Relaxed structures from a DFT study of Pb on Cu's site at the coherent twin boundary on (111) in Cu (Fm-3m)

They can include metastable forms and reference structures, such as a clean host or a free molecule. Learned potentials proposed many of the starting structures, and made any amorphous part.

A guest at one site (Cu191Pb), relaxed in r2SCAN:
192
Lattice="7.5852 -4.3793 0 0 8.7586 0 0 0 33.0426" pbc="T T T"
Cu 5.057 -2.92 2.033
Cu 7.584 -2.916 2.015
Cu 3.79 -0.733 2.015
Cu 6.311 -0.724 2.023
Cu 2.528 1.46 2.003
Cu 5.058 1.463 2.015
Cu 1.26 3.649 2.015
Cu 3.796 3.649 2.015
Cu 6.331 3.655 2.023
Cu 0 5.839 2.033
Cu 2.528 5.828 2.023
Cu 1.267 8.026 2.015
Cu 6.329 -3.64 4.092
Cu 5.044 -1.457 4.092
Cu 7.562 -1.446 4.063
Cu 1.263 0.729 4.057
Cu 3.794 0.729 4.057
Cu 6.312 0.739 4.092
Cu 2.528 2.921 4.057
Cu 5.08 2.933 4.063
Cu 1.26 5.097 4.092
Cu 3.797 5.097 4.092
Cu 0.013 7.301 4.092
Cu 2.528 7.272 4.063
Cu 2.528 -0.063 6.061
Cu 1.209 2.221 6.061
Cu 3.848 2.221 6.061
Cu 6.302 -2.176 6.156
Cu 0.007 0.004 6.16
Cu 5.05 0.004 6.16
Cu 7.564 0.01 6.156
Cu 6.34 2.203 6.156
Cu 2.528 4.371 6.16
Cu 5.078 4.389 6.156
Cu 1.266 6.546 6.156
Cu 3.79 6.546 6.156
Cu 5.057 -2.92 8.255
Cu 7.482 -2.909 8.255
Cu 3.835 -0.825 8.255
Cu 6.313 -0.725 8.255
Pb 2.528 1.46 8.255
Cu 5.16 1.47 8.255
Cu 1.203 3.734 8.255
Cu 3.853 3.734 8.255
Cu 6.329 3.654 8.255
Cu 0 5.839 8.255
Cu 2.528 5.83 8.255
Cu 1.222 7.934 8.255
Cu 0.007 0.004 10.35
Cu 5.05 0.004 10.35
Cu 2.528 4.371 10.35
Cu 6.302 -2.176 10.354
Cu 2.528 -0.063 10.449
Cu 7.564 0.01 10.354
Cu 1.209 2.221 10.449
Cu 3.848 2.221 10.449
Cu 6.34 2.203 10.354
Cu 5.078 4.389 10.354
Cu 1.266 6.546 10.354
Cu 3.79 6.546 10.354
Cu 6.329 -3.64 12.418
Cu 5.044 -1.457 12.418
Cu 7.562 -1.446 12.447
Cu 6.312 0.739 12.418
Cu 5.08 2.933 12.447
Cu 1.26 5.097 12.418
Cu 3.797 5.097 12.418
Cu 0.013 7.301 12.418
Cu 2.528 7.272 12.447
Cu 1.263 0.729 12.453
Cu 3.794 0.729 12.453
Cu 2.528 2.921 12.453
Cu 5.057 -2.92 14.477
Cu 7.584 -2.916 14.495
Cu 3.79 -0.733 14.495
Cu 6.311 -0.724 14.487
Cu 2.528 1.46 14.507
Cu 5.058 1.463 14.495
Cu 1.26 3.649 14.495
Cu 3.796 3.649 14.495
Cu 6.331 3.655 14.487
Cu 0 5.839 14.477
Cu 2.528 5.828 14.487
Cu 1.267 8.026 14.495
Cu 6.318 -2.188 16.544
Cu 0.002 0.001 16.549
Cu 5.055 0.001 16.549
Cu 7.582 0.002 16.544
Cu 6.324 2.192 16.544
Cu 2.528 4.377 16.549
Cu 5.06 4.381 16.544
Cu 1.264 6.566 16.544
Cu 3.792 6.566 16.544
Cu 2.528 -0.002 16.554
Cu 1.263 2.191 16.554
Cu 3.794 2.191 16.554
Cu 6.321 -3.648 18.603
Cu 5.056 -1.46 18.603
Cu 7.583 -1.458 18.603
Cu 1.264 0.73 18.606
Cu 3.792 0.73 18.606
Cu 6.321 0.731 18.603
Cu 2.528 2.919 18.606
Cu 5.059 2.921 18.603
Cu 1.263 5.108 18.603
Cu 3.793 5.108 18.603
Cu 0.001 7.299 18.603
Cu 2.528 7.296 18.603
Cu 5.057 -2.92 20.66
Cu 1.265 -0.73 20.66
Cu 3.792 -0.73 20.66
Cu 6.32 -0.729 20.66
Cu 0 1.46 20.66
Cu 2.528 1.46 20.661
Cu 5.057 1.46 20.66
Cu 1.264 3.649 20.66
Cu 3.793 3.649 20.66
Cu 6.322 3.65 20.66
Cu 0 5.839 20.66
Cu 2.528 5.838 20.66
Cu 3.792 -2.19 22.715
Cu 6.321 -2.189 22.715
Cu 0 0 22.715
Cu 2.528 0 22.715
Cu 5.057 0 22.715
Cu 1.264 2.19 22.715
Cu 3.793 2.19 22.715
Cu 6.321 2.19 22.715
Cu 0 4.379 22.715
Cu 2.528 4.379 22.715
Cu 5.057 4.379 22.715
Cu 1.265 6.569 22.715
Cu 6.321 -3.65 24.776
Cu 2.528 -1.459 24.776
Cu 5.057 -1.46 24.776
Cu 1.264 0.73 24.776
Cu 3.793 0.73 24.776
Cu 6.321 0.729 24.776
Cu 0 2.919 24.776
Cu 2.528 2.92 24.776
Cu 5.057 2.919 24.776
Cu 1.264 5.11 24.776
Cu 3.792 5.11 24.776
Cu 0 7.299 24.776
Cu 3.792 -2.19 26.837
Cu 6.321 -2.189 26.837
Cu 0 0 26.837
Cu 2.528 0 26.838
Cu 5.057 0 26.837
Cu 1.264 2.19 26.838
Cu 3.793 2.19 26.838
Cu 6.321 2.19 26.837
Cu 0 4.379 26.837
Cu 2.528 4.379 26.837
Cu 5.057 4.379 26.837
Cu 1.265 6.569 26.837
Cu 5.057 -2.92 28.893
Cu 1.265 -0.73 28.893
Cu 3.792 -0.73 28.893
Cu 6.32 -0.729 28.893
Cu 0 1.46 28.893
Cu 2.528 1.46 28.891
Cu 5.057 1.46 28.893
Cu 1.264 3.649 28.893
Cu 3.793 3.649 28.893
Cu 6.322 3.65 28.893
Cu 0 5.839 28.893
Cu 2.528 5.838 28.893
Cu 6.321 -3.648 30.95
Cu 5.056 -1.46 30.95
Cu 7.583 -1.458 30.95
Cu 1.264 0.73 30.946
Cu 3.792 0.73 30.946
Cu 6.321 0.731 30.95
Cu 2.528 2.919 30.946
Cu 5.059 2.921 30.95
Cu 1.263 5.108 30.95
Cu 3.793 5.108 30.95
Cu 0.001 7.299 30.95
Cu 2.528 7.296 30.95
Cu 6.318 -2.188 33.009
Cu 0.002 0.001 33.004
Cu 2.528 -0.002 32.999
Cu 5.055 0.001 33.004
Cu 7.582 0.002 33.009
Cu 1.263 2.191 32.999
Cu 3.794 2.191 32.999
Cu 6.324 2.192 33.009
Cu 2.528 4.377 33.004
Cu 5.06 4.381 33.009
Cu 1.264 6.566 33.009
Cu 3.792 6.566 33.009

A guest at one site (Cu191Pb), relaxed in r2SCAN:
192
Lattice="7.5852 -4.3793 0 0 8.7586 0 0 0 33.0426" pbc="T T T"
Cu 5.033 -2.906 1.998
Cu 1.266 -0.731 1.992
Cu 3.785 -0.72 2.029
Cu 6.317 -0.742 2.029
Cu 0 1.461 1.992
Cu 2.552 1.473 1.998
Cu 5.069 1.462 2.029
Cu 1.269 3.638 2.029
Cu 6.319 3.649 1.992
Cu 3.801 3.659 2.029
Cu 0 5.812 1.998
Cu 2.516 5.841 2.029
Cu 6.265 -3.617 3.996
Cu 1.32 0.762 3.996
Cu 0 7.234 3.996
Cu 2.523 -1.456 4.095
Cu 5.036 -1.45 4.095
Cu 3.811 0.743 4.095
Cu 6.323 0.707 4.095
Cu 0 2.913 4.095
Cu 2.549 2.929 4.095
Cu 5.063 2.923 4.095
Cu 1.262 5.087 4.095
Cu 3.774 5.122 4.095
Cu 3.79 -2.188 6.189
Cu 6.267 -2.101 6.187
Pb 0 0 6.186
Cu 2.632 0.002 6.187
Cu 5.057 0 6.187
Cu 6.271 2.099 6.187
Cu 3.795 2.191 6.189
Cu 1.318 2.278 6.187
Cu 0 4.377 6.189
Cu 2.528 4.379 6.187
Cu 4.953 4.382 6.187
Cu 1.314 6.478 6.187
Cu 5.059 -2.921 8.288
Cu 3.809 -0.738 8.286
Cu 6.32 -0.711 8.286
Cu 5.041 1.449 8.286
Cu 2.527 1.459 8.288
Cu 3.776 3.641 8.286
Cu 1.265 3.668 8.286
Cu 0 5.841 8.288
Cu 2.544 5.829 8.286
Cu 1.319 -0.761 8.376
Cu 0 1.523 8.376
Cu 6.266 3.618 8.376
Cu 3.784 -2.185 10.361
Cu 6.307 -2.184 10.377
Cu 0 0 10.384
Cu 2.541 0.009 10.377
Cu 5.057 0 10.363
Cu 1.278 2.196 10.377
Cu 3.801 2.194 10.361
Cu 6.323 2.174 10.377
Cu 0 4.37 10.361
Cu 2.528 4.379 10.363
Cu 5.045 4.389 10.377
Cu 1.262 6.554 10.377
Cu 6.319 -3.648 12.431
Cu 2.525 -1.458 12.426
Cu 5.052 -1.459 12.425
Cu 1.266 0.731 12.431
Cu 3.796 0.734 12.425
Cu 6.323 0.725 12.425
Cu 0 2.916 12.426
Cu 2.534 2.921 12.425
Cu 5.06 2.921 12.426
Cu 1.263 5.104 12.425
Cu 3.789 5.113 12.425
Cu 0 7.297 12.431
Cu 5.055 -2.919 14.483
Cu 1.264 -0.73 14.486
Cu 3.792 -0.729 14.481
Cu 6.321 -0.731 14.481
Cu 0 1.459 14.486
Cu 2.53 1.461 14.483
Cu 5.058 1.46 14.481
Cu 1.265 3.648 14.481
Cu 6.321 3.65 14.486
Cu 3.794 3.65 14.481
Cu 0 5.837 14.483
Cu 2.527 5.839 14.481
Cu 3.792 -2.189 16.539
Cu 6.321 -2.189 16.54
Cu 0 0 16.542
Cu 2.529 0 16.54
Cu 5.057 0 16.538
Cu 1.265 2.19 16.54
Cu 3.793 2.19 16.539
Cu 6.321 2.189 16.54
Cu 0 4.379 16.539
Cu 2.528 4.379 16.538
Cu 5.056 4.379 16.54
Cu 1.264 6.569 16.54
Cu 6.321 -3.649 18.596
Cu 2.529 -1.46 18.596
Cu 5.056 -1.46 18.595
Cu 1.264 0.73 18.596
Cu 3.793 0.73 18.595
Cu 6.321 0.73 18.595
Cu 0 2.92 18.596
Cu 2.529 2.92 18.595
Cu 5.057 2.919 18.596
Cu 1.264 5.109 18.595
Cu 3.792 5.109 18.595
Cu 0 7.299 18.596
Cu 5.056 -2.919 20.651
Cu 1.264 -0.73 20.651
Cu 3.793 -0.73 20.652
Cu 6.321 -0.73 20.652
Cu 0 1.46 20.651
Cu 2.529 1.46 20.651
Cu 5.057 1.46 20.652
Cu 1.264 3.649 20.652
Cu 3.793 3.649 20.652
Cu 6.321 3.649 20.651
Cu 0 5.839 20.651
Cu 2.528 5.839 20.652
Cu 3.793 -2.19 22.707
Cu 6.321 -2.19 22.707
Cu 0 0 22.707
Cu 2.528 0 22.707
Cu 5.057 0 22.708
Cu 1.264 2.19 22.707
Cu 3.792 2.19 22.707
Cu 6.321 2.19 22.707
Cu 0 4.379 22.707
Cu 2.528 4.379 22.708
Cu 5.057 4.379 22.707
Cu 1.264 6.569 22.707
Cu 6.321 -3.649 24.768
Cu 2.529 -1.46 24.768
Cu 5.057 -1.46 24.768
Cu 1.264 0.73 24.768
Cu 3.792 0.73 24.768
Cu 6.321 0.73 24.768
Cu 0 2.92 24.768
Cu 2.529 2.919 24.768
Cu 5.057 2.919 24.768
Cu 1.264 5.109 24.768
Cu 3.793 5.109 24.768
Cu 0 7.299 24.768
Cu 3.792 -2.189 26.83
Cu 6.32 -2.19 26.829
Cu 0 0 26.827
Cu 2.529 0.001 26.829
Cu 5.057 0 26.829
Cu 1.265 2.19 26.829
Cu 3.793 2.19 26.83
Cu 6.321 2.189 26.829
Cu 0 4.379 26.83
Cu 2.528 4.379 26.829
Cu 5.057 4.38 26.829
Cu 1.264 6.568 26.829
Cu 5.055 -2.918 28.885
Cu 1.264 -0.73 28.882
Cu 3.792 -0.729 28.886
Cu 6.32 -0.731 28.886
Cu 0 1.459 28.882
Cu 2.531 1.461 28.885
Cu 5.058 1.46 28.886
Cu 1.265 3.649 28.886
Cu 6.321 3.65 28.882
Cu 3.793 3.651 28.886
Cu 0 5.837 28.885
Cu 2.527 5.839 28.886
Cu 6.319 -3.648 30.935
Cu 2.526 -1.458 30.939
Cu 5.053 -1.458 30.945
Cu 1.266 0.731 30.935
Cu 3.796 0.732 30.945
Cu 6.321 0.726 30.945
Cu 0 2.917 30.939
Cu 2.532 2.921 30.945
Cu 5.059 2.921 30.939
Cu 1.264 5.105 30.945
Cu 3.789 5.111 30.945
Cu 0 7.297 30.935
Cu 3.782 -2.184 33.002
Cu 6.317 -2.19 32.993
Cu 0 0 32.98
Cu 2.53 0.004 32.993
Cu 5.057 0 33.011
Cu 1.268 2.189 32.993
Cu 3.803 2.196 33.002
Cu 6.323 2.186 32.993
Cu 0 4.367 33.002
Cu 2.528 4.379 33.011
Cu 5.055 4.383 32.993
Cu 1.262 6.566 32.993

A guest at one site (Cu191Pb), relaxed in r2SCAN:
192
Lattice="7.5852 -4.3793 0 0 8.7586 0 0 0 33.0426" pbc="T T T"
Cu 7.529 -2.887 1.931
Cu 2.584 1.492 1.931
Cu 1.264 7.964 1.931
Cu 5.038 -2.907 2.03
Cu 3.787 -0.727 2.03
Cu 6.301 -0.72 2.03
Cu 5.075 1.472 2.03
Cu 1.264 3.643 2.03
Cu 3.813 3.659 2.03
Cu 6.326 3.653 2.03
Cu 0.002 5.817 2.03
Cu 2.527 5.817 2.03
Cu 5.056 -1.459 4.124
Cu 7.533 -1.371 4.123
Pb 1.264 0.73 4.121
Cu 3.896 0.731 4.123
Cu 6.321 0.73 4.124
Cu 7.534 2.83 4.123
Cu 5.058 2.92 4.124
Cu 2.581 3.009 4.123
Cu 1.264 5.108 4.124
Cu 3.793 5.109 4.124
Cu 6.218 5.11 4.123
Cu 2.58 7.209 4.123
Cu 3.811 -2.199 6.217
Cu 6.325 -2.192 6.216
Cu 5.075 -0.011 6.217
Cu 3.789 2.187 6.216
Cu 6.302 2.18 6.217
Cu 0.001 4.401 6.217
Cu 2.527 4.401 6.217
Cu 5.039 4.368 6.217
Cu 1.264 6.574 6.216
Cu 2.584 -0.032 6.31
Cu 1.264 2.254 6.31
Cu 7.529 4.347 6.31
Cu 7.584 -2.919 8.318
Cu 3.814 -0.742 8.316
Cu 6.331 -0.731 8.288
Cu 2.53 1.461 8.318
Cu 5.051 1.452 8.288
Cu 7.581 1.469 8.288
Cu 3.783 3.649 8.288
Cu 6.3 3.637 8.316
Cu 1.264 3.674 8.316
Cu 2.533 5.848 8.288
Cu 5.062 5.831 8.288
Cu 1.264 8.027 8.318
Cu 6.317 -2.187 10.362
Cu 2.531 -0.002 10.37
Cu 5.06 0.001 10.363
Cu 7.583 0.002 10.363
Cu 1.264 2.193 10.37
Cu 3.796 2.192 10.362
Cu 6.32 2.186 10.363
Cu 2.531 4.382 10.363
Cu 5.053 4.38 10.363
Cu 7.582 4.378 10.37
Cu 1.264 6.565 10.362
Cu 3.793 6.566 10.363
Cu 6.32 -3.648 12.42
Cu 5.055 -1.459 12.419
Cu 7.584 -1.459 12.42
Cu 1.264 0.73 12.421
Cu 3.794 0.731 12.42
Cu 6.321 0.73 12.42
Cu 2.53 2.92 12.42
Cu 5.058 2.92 12.419
Cu 1.264 5.108 12.419
Cu 3.793 5.109 12.42
Cu 0.001 7.297 12.42
Cu 2.528 7.297 12.42
Cu 5.056 -2.919 14.476
Cu 1.264 -0.73 14.476
Cu 3.792 -0.73 14.476
Cu 6.32 -0.73 14.476
Cu 0 1.46 14.476
Cu 2.528 1.46 14.476
Cu 5.057 1.46 14.476
Cu 1.264 3.649 14.476
Cu 3.793 3.649 14.476
Cu 6.321 3.65 14.476
Cu 0 5.838 14.476
Cu 2.528 5.838 14.476
Cu 3.793 -2.19 16.532
Cu 6.321 -2.19 16.532
Cu 0 0 16.532
Cu 2.528 0 16.532
Cu 5.057 0 16.532
Cu 1.264 2.189 16.532
Cu 3.792 2.19 16.532
Cu 6.321 2.19 16.532
Cu 0 4.379 16.532
Cu 2.528 4.379 16.532
Cu 5.057 4.379 16.532
Cu 1.264 6.569 16.532
Cu 6.321 -3.649 18.588
Cu 2.528 -1.46 18.588
Cu 5.057 -1.46 18.588
Cu 1.264 0.73 18.588
Cu 3.793 0.73 18.588
Cu 6.321 0.73 18.588
Cu 0 2.92 18.588
Cu 2.528 2.92 18.588
Cu 5.056 2.919 18.588
Cu 1.264 5.11 18.588
Cu 3.793 5.109 18.588
Cu 0 7.299 18.588
Cu 5.057 -2.919 20.644
Cu 1.264 -0.73 20.644
Cu 3.793 -0.73 20.644
Cu 6.321 -0.73 20.644
Cu 0 1.46 20.644
Cu 2.528 1.46 20.644
Cu 5.057 1.46 20.644
Cu 1.264 3.65 20.644
Cu 3.793 3.649 20.644
Cu 6.321 3.649 20.644
Cu 0 5.839 20.644
Cu 2.528 5.839 20.644
Cu 3.793 -2.19 22.699
Cu 6.32 -2.189 22.699
Cu 0 0 22.699
Cu 2.529 0 22.699
Cu 5.057 0 22.699
Cu 1.264 2.19 22.699
Cu 3.793 2.19 22.699
Cu 6.321 2.19 22.699
Cu 0 4.379 22.699
Cu 2.528 4.379 22.699
Cu 5.057 4.379 22.699
Cu 1.264 6.568 22.699
Cu 6.321 -3.649 24.76
Cu 2.528 -1.46 24.76
Cu 5.056 -1.459 24.761
Cu 1.264 0.73 24.758
Cu 3.793 0.731 24.76
Cu 6.321 0.73 24.76
Cu -0.001 2.919 24.76
Cu 2.529 2.919 24.76
Cu 5.058 2.92 24.761
Cu 1.264 5.108 24.761
Cu 3.793 5.109 24.76
Cu 0 7.298 24.76
Cu 6.319 -2.188 26.821
Cu 0 0 26.818
Cu 2.528 0 26.818
Cu 5.056 0.001 26.822
Cu 7.584 -0.001 26.822
Cu 1.264 2.189 26.818
Cu 3.795 2.191 26.821
Cu 6.322 2.189 26.822
Cu 2.529 4.378 26.822
Cu 5.057 4.38 26.822
Cu 1.264 6.566 26.821
Cu 3.791 6.569 26.822
Cu 5.054 -2.917 28.88
Cu 7.583 -2.919 28.87
Cu 3.79 -0.729 28.874
Cu 6.318 -0.728 28.88
Cu 2.53 1.461 28.87
Cu 5.06 1.462 28.88
Cu 1.264 3.647 28.874
Cu 3.796 3.651 28.88
Cu 6.323 3.651 28.874
Cu 0 5.835 28.88
Cu 2.528 5.835 28.88
Cu 1.264 8.027 28.87
Cu 6.319 -3.646 30.928
Cu 5.046 -1.454 30.937
Cu 7.581 -1.46 30.928
Cu 1.264 0.73 30.916
Cu 3.794 0.734 30.928
Cu 6.321 0.73 30.946
Cu 2.532 2.919 30.928
Cu 5.067 2.926 30.937
Cu 1.264 5.097 30.937
Cu 3.793 5.109 30.946
Cu 0.002 7.295 30.928
Cu 2.526 7.295 30.928
Cu 6.297 -2.176 32.976
Cu 2.53 -0.001 32.969
Cu 5.049 0.01 33.006
Cu 7.581 -0.012 33.006
Cu 1.264 2.191 32.969
Cu 3.816 2.203 32.976
Cu 6.333 2.192 33.006
Cu 2.533 4.368 33.006
Cu 5.065 4.389 33.006
Cu 7.584 4.378 32.969
Cu 1.264 6.542 32.976
Cu 3.78 6.571 33.006

A guest at one site (Cu191Pb), relaxed in r2SCAN:
192
Lattice="7.5852 -4.3793 0 0 8.7586 0 0 0 33.0426" pbc="T T T"
Cu 5.057 -2.92 2.059
Cu 7.482 -2.919 2.059
Cu 3.844 -0.82 2.059
Cu 6.321 -0.73 2.059
Pb 2.528 1.46 2.058
Cu 5.16 1.46 2.059
Cu 6.321 3.649 2.059
Cu 1.212 3.739 2.059
Cu 3.844 3.739 2.059
Cu 0 5.839 2.059
Cu 2.528 5.839 2.059
Cu 1.213 7.939 2.059
Cu 2.528 -1.454 4.152
Cu 5.076 -1.469 4.153
Cu 1.209 0.698 4.249
Cu 3.848 0.698 4.249
Cu 6.339 0.718 4.153
Cu 0.005 2.917 4.152
Cu 5.052 2.917 4.152
Cu 7.566 2.91 4.153
Cu 2.528 2.983 4.249
Cu 1.266 5.131 4.153
Cu 3.791 5.131 4.153
Cu 6.303 5.097 4.153
Cu 3.797 -2.179 6.218
Cu 6.328 -2.199 6.218
Cu 5.08 -0.013 6.247
Cu 6.314 2.18 6.218
Cu 0.012 4.378 6.218
Cu 2.528 4.406 6.247
Cu 5.045 4.378 6.218
Cu 7.562 4.366 6.247
Cu 1.26 6.58 6.218
Cu 2.528 -0.002 6.253
Cu 1.262 2.191 6.253
Cu 3.794 2.191 6.253
Cu 5.057 -2.92 8.284
Cu 7.584 -2.923 8.299
Cu 3.796 -0.73 8.299
Cu 6.33 -0.735 8.292
Cu 2.528 1.46 8.311
Cu 5.058 1.457 8.299
Cu 6.312 3.644 8.292
Cu 1.266 3.652 8.299
Cu 3.791 3.652 8.299
Cu 0 5.839 8.284
Cu 2.528 5.849 8.292
Cu 1.261 8.029 8.299
Cu 3.794 -2.191 10.355
Cu 6.319 -2.19 10.355
Cu 2.528 -0.002 10.36
Cu 5.059 -0.001 10.357
Cu 1.262 2.191 10.36
Cu 3.794 2.191 10.36
Cu 6.323 2.189 10.355
Cu -0.001 4.381 10.355
Cu 2.528 4.382 10.357
Cu 5.057 4.381 10.355
Cu 7.583 4.378 10.357
Cu 1.263 6.568 10.355
Cu 6.321 -3.649 12.412
Cu 5.056 -1.46 12.412
Cu 7.583 -1.459 12.412
Cu 1.264 0.73 12.412
Cu 3.793 0.73 12.412
Cu 6.321 0.73 12.412
Cu 2.528 2.92 12.412
Cu 5.058 2.921 12.412
Cu 1.264 5.109 12.412
Cu 3.793 5.109 12.412
Cu 0 7.299 12.412
Cu 2.528 7.297 12.412
Cu 5.057 -2.92 14.469
Cu 1.264 -0.73 14.468
Cu 3.792 -0.73 14.468
Cu 6.321 -0.73 14.468
Cu 0 1.46 14.468
Cu 2.528 1.46 14.467
Cu 5.057 1.46 14.468
Cu 1.264 3.649 14.468
Cu 3.793 3.649 14.468
Cu 6.321 3.65 14.468
Cu 0 5.839 14.469
Cu 2.528 5.839 14.468
Cu 3.792 -2.189 16.524
Cu 6.321 -2.19 16.524
Cu 0 0 16.524
Cu 2.528 0 16.524
Cu 5.057 0 16.524
Cu 1.265 2.189 16.524
Cu 3.792 2.189 16.524
Cu 6.321 2.19 16.524
Cu 0 4.379 16.524
Cu 2.528 4.379 16.524
Cu 5.057 4.379 16.524
Cu 1.265 6.569 16.524
Cu 6.321 -3.65 18.58
Cu 2.528 -1.46 18.58
Cu 5.057 -1.46 18.58
Cu 1.264 0.73 18.58
Cu 3.793 0.73 18.58
Cu 6.321 0.729 18.58
Cu 0 2.919 18.58
Cu 2.528 2.919 18.58
Cu 5.057 2.919 18.58
Cu 1.265 5.109 18.58
Cu 3.792 5.109 18.58
Cu 0 7.299 18.58
Cu 5.057 -2.92 20.635
Cu 1.264 -0.73 20.636
Cu 3.793 -0.73 20.636
Cu 6.321 -0.73 20.636
Cu 0 1.46 20.636
Cu 2.528 1.46 20.636
Cu 5.057 1.46 20.636
Cu 1.264 3.65 20.636
Cu 3.793 3.65 20.636
Cu 6.321 3.649 20.636
Cu 0 5.839 20.635
Cu 2.528 5.84 20.636
Cu 3.793 -2.19 22.691
Cu 6.321 -2.189 22.691
Cu -0.001 0 22.691
Cu 2.528 -0.001 22.69
Cu 5.057 0 22.691
Cu 1.264 2.19 22.69
Cu 3.793 2.19 22.69
Cu 6.321 2.19 22.691
Cu 0 4.379 22.691
Cu 2.528 4.38 22.691
Cu 5.057 4.379 22.691
Cu 1.264 6.569 22.691
Cu 1.265 0.73 24.749
Cu 3.792 0.73 24.749
Cu 2.528 2.919 24.749
Cu 6.321 -3.648 24.753
Cu 5.056 -1.46 24.753
Cu 7.583 -1.459 24.752
Cu 6.321 0.731 24.753
Cu 5.059 2.921 24.752
Cu 1.263 5.108 24.753
Cu 3.793 5.108 24.753
Cu 0.001 7.299 24.753
Cu 2.528 7.296 24.752
Cu 6.318 -2.188 26.817
Cu 0.002 0.001 26.811
Cu 2.528 -0.002 26.807
Cu 5.054 0.001 26.811
Cu 7.582 0.002 26.817
Cu 1.263 2.191 26.807
Cu 3.794 2.191 26.807
Cu 6.324 2.192 26.817
Cu 2.528 4.377 26.811
Cu 5.06 4.381 26.817
Cu 1.265 6.565 26.817
Cu 3.792 6.565 26.817
Cu 5.057 -2.92 28.881
Cu 7.584 -2.916 28.864
Cu 3.79 -0.733 28.864
Cu 6.31 -0.724 28.873
Cu 2.528 1.46 28.852
Cu 5.058 1.463 28.864
Cu 1.26 3.649 28.864
Cu 3.797 3.649 28.864
Cu 6.331 3.655 28.873
Cu 0 5.839 28.881
Cu 2.528 5.827 28.873
Cu 1.267 8.025 28.864
Cu 6.329 -3.64 30.942
Cu 5.045 -1.458 30.942
Cu 7.562 -1.446 30.911
Cu 1.263 0.729 30.905
Cu 3.794 0.729 30.905
Cu 6.313 0.739 30.942
Cu 2.528 2.921 30.905
Cu 5.08 2.933 30.911
Cu 1.26 5.098 30.942
Cu 3.797 5.098 30.942
Cu 0.012 7.301 30.942
Cu 2.528 7.272 30.911
Cu 2.528 -0.064 32.91
Cu 1.209 2.222 32.91
Cu 3.848 2.222 32.91
Cu 6.303 -2.177 33.007
Cu 0.005 0.003 33.008
Cu 5.052 0.003 33.008
Cu 7.565 0.01 33.007
Cu 6.339 2.202 33.007
Cu 2.528 4.373 33.008
Cu 5.076 4.389 33.007
Cu 1.266 6.547 33.007
Cu 3.791 6.547 33.007
